Relaxed structures from a DFT study of a free-standing (100) film of 6 cation layers cut from cubic (fluorite, Fm-3m) CeO2; with 1 H2O taken up on each face per 29 Å² cell

They can include metastable forms, forms that only their symmetry keeps from distorting, and reference structures, such as a clean host or a free molecule. Many lattices were held, and may come from another functional. Learned potentials proposed many of the starting structures, and made any amorphous part.

A film (12 Ce, 4 H and 26 O atoms), relaxed in r2SCAN+rVV10:
42
Lattice="5.4268 0 0 0 5.4268 0 0 0 31.9" pbc="T T F"
H 4.146 1.349 6.979
H 2.456 5.26 7.689
O 3.757 1.026 7.8
O 1.834 4.55 7.971
O 0.934 1.841 8.187
Ce 0.092 0.156 9.181
Ce 2.577 2.697 9.171
O 4.05 4.099 10.297
O 4.117 1.381 10.536
O 1.423 1.322 10.625
O 1.323 4.044 10.59
Ce 0.003 2.719 11.881
Ce 2.753 5.409 11.874
O 4.086 1.349 13.244
O 4.095 4.064 13.167
O 1.372 1.356 13.26
O 1.383 4.069 13.272
Ce 0.033 0.003 14.594
Ce 2.725 2.704 14.594
O 4.093 1.356 15.947
O 4.094 4.069 15.913
O 1.38 1.353 15.953
O 1.38 4.067 15.987
Ce 2.749 0.005 17.306
Ce 0.014 2.705 17.307
O 4.101 1.353 18.64
O 4.089 4.066 18.628
O 1.388 1.359 18.657
O 1.377 4.072 18.733
Ce 2.719 2.727 20.026
Ce 0.042 5.416 20.02
O 4.048 1.387 21.275
O 4.148 4.092 21.31
O 1.354 1.329 21.365
O 1.42 4.037 21.603
Ce 2.892 0.013 22.729
Ce 5.377 2.554 22.719
O 4.534 0.869 23.713
O 3.632 3.586 23.929
O 1.711 1.682 24.101
H 3.011 2.876 24.211
H 1.32 1.358 24.921

A film (12 Ce, 4 H and 26 O atoms), relaxed in r2SCAN+rVV10:
42
Lattice="5.4268 0 0 0 5.4268 0 0 0 31.9" pbc="T T F"
H 1.373 4.022 6.976
H 2.886 0.281 7.687
O 1.694 4.407 7.8
O 3.596 0.903 7.966
O 0.878 1.802 8.187
Ce 0.022 0.159 9.169
Ce 2.564 2.644 9.18
O 4.049 4.116 10.296
O 1.342 4.046 10.54
O 1.397 1.314 10.623
O 4.102 1.416 10.585
Ce 0.001 2.735 11.88
Ce 2.741 5.415 11.874
O 4.085 4.073 13.167
O 1.368 1.369 13.258
O 4.081 1.358 13.261
O 1.373 4.082 13.256
Ce 0.023 0.016 14.594
Ce 2.72 2.712 14.594
O 4.085 4.078 15.913
O 1.372 1.363 15.953
O 4.085 1.365 15.956
O 1.372 4.077 15.983
Ce 2.74 0.014 17.308
Ce 0.006 2.715 17.309
O 4.091 1.363 18.647
O 4.081 4.076 18.63
O 1.378 1.367 18.657
O 1.369 4.079 18.734
Ce 2.711 2.734 20.029
Ce 0.033 5.425 20.022
O 4.039 1.393 21.28
O 4.14 4.098 21.313
O 1.345 1.337 21.366
O 1.413 4.045 21.606
Ce 2.885 0.018 22.732
Ce 5.37 2.559 22.722
O 4.528 0.873 23.716
O 3.628 3.59 23.932
O 1.706 1.689 24.103
H 3.006 2.881 24.214
H 1.319 1.366 24.924

A film (12 Ce, 4 H and 26 O atoms), relaxed in r2SCAN+rVV10:
42
Lattice="5.4268 0 0 0 5.4268 0 0 0 31.8" pbc="T T F"
H 2.282 0.537 7.01
H 5.235 2.366 7.609
O 4.512 1.732 7.805
O 1.947 0.833 7.861
O 1.068 3.71 7.972
Ce 2.658 2.661 9.04
Ce 0.143 5.373 9.012
O 4.097 4.064 10.156
O 1.303 1.371 10.349
O 4.012 1.348 10.465
O 1.394 4.09 10.522
Ce 5.405 2.706 11.731
Ce 2.726 0.01 11.75
O 4.067 4.066 13.018
O 1.356 1.361 13.067
O 4.075 1.357 13.14
O 1.35 4.069 13.171
Ce 2.703 2.714 14.458
Ce 0.006 5.426 14.459
O 1.354 1.356 15.794
O 4.067 1.357 15.828
O 4.069 4.071 15.771
O 1.355 4.069 15.87
Ce 2.722 0.007 17.173
Ce 5.414 2.705 17.173
O 1.359 1.359 18.513
O 4.072 1.354 18.515
O 4.062 4.068 18.491
O 1.35 4.071 18.609
Ce 2.691 2.726 19.894
Ce 0.013 5.416 19.887
O 4.018 1.385 21.146
O 1.324 1.329 21.228
O 4.118 4.09 21.175
O 1.391 4.037 21.477
Ce 2.863 0.01 22.598
Ce 5.348 2.551 22.588
O 4.506 0.866 23.582
O 3.607 3.584 23.799
O 1.684 1.682 23.967
H 2.985 2.874 24.079
H 1.298 1.36 24.79
